Relaxed structures: BiAlO3/NaSbO3 on NaSbO3(001)

Each layer is strained to the substrate's lattice, and an alloy is one ordered cell. In a superlattice, the layers' middles were held while the interfaces relaxed.

Bulk BiAlO3, strained in its (001) plane, started from a⁻a⁻c⁺ tilts (BiAlO3), relaxed in r2SCAN:
{"group": "Pnma", "cell": {"a": 5.426, "b": 7.457, "c": 5.426}, "sites": [["Al", "4a", 0, 0, 0], ["Bi", "4c", 0.0423, 0.75, 0.4918], ["O", "4c", 0.0177, 0.25, 0.0649], ["O", "8d", 0.2235, 0.0358, 0.7237]]}

Bulk BiAlO3, strained in its (001) plane, started from a⁻a⁻c⁻ tilts (BiAlO3), relaxed in r2SCAN:
{"group": "C2/c", "cell": {"a": 9.209, "b": 5.426, "c": 5.426, "beta": 126.08}, "sites": [["Al", "4c", 0.25, 0.25, 0], ["Bi", "4e", 0, 0.2675, 0.25], ["O", "4e", 0, 0.1827, 0.75], ["O", "8f", 0.2089, 0.4997, 0.7085]]}

A superlattice of the two layers (11 Al, 11 Bi, 13 Na, 72 O and 13 Sb atoms), relaxed in r2SCAN:
120
Lattice="5.426 0 0 0 5.426 0 0 0 45.4689" pbc="T T T"
O 3.911 1.239 0.299
O 4.211 3.993 0.316
O 0.275 0.149 1.846
Bi 0.026 2.406 1.862
O 2.351 2.795 1.876
Bi 2.858 5.266 1.89
O 3.922 1.261 3.495
O 4.104 4.027 3.483
Al 0.002 5.413 3.74
Al 2.727 2.749 3.764
O 1.216 1.491 3.973
O 1.419 4.161 4.009
Bi 2.749 0.244 5.588
O 3.024 2.603 5.605
Bi 0.137 2.918 5.608
O 5.069 5.367 5.603
O 1.214 1.501 7.189
O 1.499 4.214 7.189
Al 0 0 7.457
Al 2.713 2.713 7.457
O 3.927 1.212 7.724
O 4.212 3.925 7.724
O 0.352 0.096 9.321
Bi 5.381 2.484 9.321
O 2.361 2.809 9.321
Bi 2.758 5.197 9.321
O 3.927 1.212 10.918
O 4.212 3.925 10.918
Al 0 0 11.185
Al 2.713 2.713 11.185
O 1.214 1.501 11.452
O 1.499 4.214 11.452
Bi 2.668 0.229 13.049
O 3.065 2.617 13.049
Bi 0.045 2.942 13.049
O 5.074 5.33 13.049
O 1.247 1.491 14.638
O 1.541 4.239 14.687
Al 5.403 0 14.904
Al 2.719 2.711 14.893
O 4.251 3.909 15.101
O 3.968 1.239 15.17
Bi 5.193 2.481 16.73
O 0.335 0.054 16.764
O 2.521 2.852 16.769
Bi 2.559 5.125 16.826
O 4.017 1.301 18.388
O 4.26 3.918 18.476
Al 0.011 0.038 18.647
Al 2.682 2.664 18.653
O 1.216 1.508 18.829
O 1.5 4.199 18.833
Bi 0 2.898 20.196
Na 2.701 0.127 20.356
O 3.082 2.602 20.535
O 5.057 5.352 20.537
O 1.628 4.314 22.097
O 1.103 1.613 22.166
Sb 2.731 2.701 22.462
Sb 0.008 5.422 22.457
O 3.828 1.104 22.814
O 4.356 3.798 22.771
O 0.488 0.109 24.369
Na 5.405 2.502 24.38
O 2.251 2.854 24.37
Na 2.758 5.222 24.379
O 3.827 1.115 25.931
O 4.33 3.827 25.932
Sb 2.723 2.714 26.284
Sb 0.007 5.425 26.284
O 1.109 1.604 26.618
O 1.619 4.315 26.631
Na 2.679 0.206 28.203
O 3.197 2.584 28.194
Na 0.043 2.918 28.198
O 4.95 5.3 28.192
O 1.101 1.603 29.763
O 1.612 4.316 29.763
Sb 0 0 30.107
Sb 2.713 2.713 30.107
O 3.814 1.11 30.45
O 4.325 3.823 30.45
O 0.473 0.125 32.027
Na 5.388 2.51 32.027
O 2.24 2.838 32.027
Na 2.751 5.223 32.027
O 3.814 1.11 33.604
O 4.325 3.823 33.604
Sb 0 0 33.947
Sb 2.713 2.713 33.947
O 1.101 1.603 34.291
O 1.612 4.316 34.291
Na 2.675 0.203 35.868
O 3.186 2.588 35.868
Na 0.038 2.916 35.868
O 4.953 5.301 35.868
O 1.102 1.597 37.433
O 1.607 4.313 37.429
Sb 2.71 2.712 37.775
Sb 0.001 5.424 37.794
O 3.813 1.111 38.124
O 4.321 3.821 38.125
O 0.473 0.122 39.712
Na 5.381 2.5 39.701
O 2.222 2.843 39.677
Na 2.75 5.223 39.699
O 3.816 1.112 41.259
O 4.322 3.821 41.266
Sb 2.711 2.709 41.572
Sb 5.424 5.424 41.651
O 1.117 1.606 41.958
O 1.622 4.304 41.958
Na 2.72 0.163 43.514
O 3.191 2.583 43.492
Na 0.033 2.915 43.513
O 5.02 5.327 43.548
O 1.583 4.371 45.22
O 1.064 1.645 45.257
Sb 2.684 2.762 45.341
Al 0.04 5.425 45.316
